Relaxed point defects in Zn3WN4 (Pmn21)

Each is one defect in a periodic cell, named by the atoms that it adds and removes. Nearby atoms may have rearranged, and its site needn't be the most stable one. Unless it was free, the lattice is the bulk crystal's, which may come from another functional.

One W vacancy (N32W7Zn24, charge -6), loosely relaxed in r2SCAN:
63
Lattice="6.5143 5.6347 -5.308 6.5143 -5.6347 -5.308 -6.5143 5.6347 -5.308" pbc="T T T"
W 6.514 4.674 -13.309
N 4.973 3.831 -12.666
N 8.054 3.832 -12.666
N 3.26 6.549 -12.46
Zn 6.514 0.788 -10.668
Zn 4.89 3.711 -10.658
Zn 8.138 3.713 -10.658
W 3.235 0.953 -10.602
W 9.792 0.954 -10.602
W 3.277 6.58 -10.61
Zn 1.684 9.393 -10.64
Zn 1.629 3.769 -10.47
Zn 0 6.568 -10.428
N 1.683 1.807 -9.984
N 3.31 4.813 -9.994
N 1.756 7.506 -9.974
N 4.743 1.852 -9.943
N 8.285 1.853 -9.942
N 6.514 4.643 -9.864
N -0.001 10.293 -9.883
N 6.514 -0.962 -9.618
Zn 3.262 -0.958 -7.972
Zn 9.767 -0.957 -7.971
Zn -3.147 4.689 -7.95
Zn 3.147 4.69 -7.95
W 6.514 4.692 -7.987
Zn 4.865 1.885 -7.933
Zn 8.163 1.885 -7.933
Zn -1.562 1.988 -7.941
Zn 1.563 1.987 -7.941
Zn -1.551 7.376 -7.926
Zn 1.551 7.377 -7.926
W 6.513 -0.932 -7.665
N 4.891 -1.883 -7.383
N 8.137 -1.882 -7.384
N -0.001 0.789 -7.372
N 6.514 0.934 -7.378
N -1.72 3.713 -7.278
N 1.726 3.709 -7.273
N 5.007 3.818 -7.346
N 8.022 3.818 -7.346
N 3.254 0.913 -7.154
N -3.302 6.616 -7.16
N 0 6.619 -7.226
N 3.302 6.616 -7.16
N 6.515 -0.943 -5.36
Zn 0 0.937 -5.351
Zn -1.468 3.842 -5.425
Zn 1.469 3.843 -5.421
Zn 6.514 -4.691 -5.326
W 3.235 0.945 -5.302
Zn 4.829 3.758 -5.333
Zn 4.886 -1.865 -5.158
N 4.831 -3.827 -4.677
N 3.204 -0.821 -4.686
N -1.684 1.802 -4.693
N 1.683 1.802 -4.691
N 4.757 1.871 -4.668
N -3.266 4.834 -4.671
N 3.266 4.835 -4.669
Zn -1.623 1.89 -2.685
Zn 1.623 1.89 -2.685
N 0 0.828 -2.042

One interstitial Zn atom (N32W8Zn25, charge +1, atomic moments summing to 0.8 μB), loosely relaxed in r2SCAN:
65
Lattice="6.5143 5.6347 -5.308 6.5143 -5.6347 -5.308 -6.5143 5.6347 -5.308" pbc="T T T"
Zn 3.286 4.7 -13.288
W 6.512 4.642 -13.25
N 4.96 3.775 -12.644
N 8.064 3.776 -12.645
N 3.236 6.584 -12.468
Zn 1.766 3.895 -10.741
W 3.25 0.964 -10.623
Zn 6.513 0.962 -10.628
W 9.775 0.964 -10.623
Zn 4.877 3.744 -10.629
Zn 8.148 3.744 -10.629
Zn -0.001 6.585 -10.604
W 3.264 6.595 -10.598
Zn 1.646 9.357 -10.628
N 1.696 1.876 -10.058
N 4.794 1.835 -9.998
N 8.232 1.836 -9.997
N 3.3 4.836 -9.958
N 1.716 7.458 -9.989
N 6.513 4.637 -9.863
N -0.002 4.668 -9.815
N -0.001 10.235 -9.823
Zn -0.003 2.604 -9.462
Zn 3.225 -0.935 -7.98
W 6.512 -0.935 -7.974
Zn 4.898 1.864 -7.972
Zn 8.129 1.863 -7.972
W 6.513 4.64 -8.01
Zn -1.616 7.498 -7.964
Zn 1.614 7.498 -7.963
W -0.001 4.648 -7.873
Zn -3.269 4.694 -7.934
Zn 3.267 4.694 -7.933
Zn -1.659 1.886 -7.776
Zn 1.655 1.885 -7.777
N 4.955 -1.831 -7.39
N 8.07 -1.832 -7.39
N 4.977 3.779 -7.351
N 8.049 3.779 -7.352
N -0.001 6.457 -7.358
N -0.001 0.765 -7.308
N 6.513 0.813 -7.328
N 3.276 0.951 -7.161
N -1.58 3.839 -7.243
N 1.578 3.839 -7.244
N -3.253 6.597 -7.176
N 3.251 6.597 -7.176
Zn 6.519 -5.011 -5.51
Zn 4.743 -1.739 -5.432
Zn -0.001 0.934 -5.27
W 3.247 0.96 -5.291
Zn 4.865 3.724 -5.32
Zn -1.66 3.792 -5.234
Zn 1.658 3.792 -5.235
N 4.813 -3.758 -4.749
N 3.21 -0.798 -4.651
N 4.796 1.823 -4.682
N -1.712 1.856 -4.689
N 1.71 1.856 -4.689
N -3.299 4.839 -4.688
N 3.296 4.84 -4.687
N -0.001 4.707 -4.52
Zn -1.639 1.876 -2.661
Zn 1.637 1.876 -2.661
N -0.001 0.799 -2.131
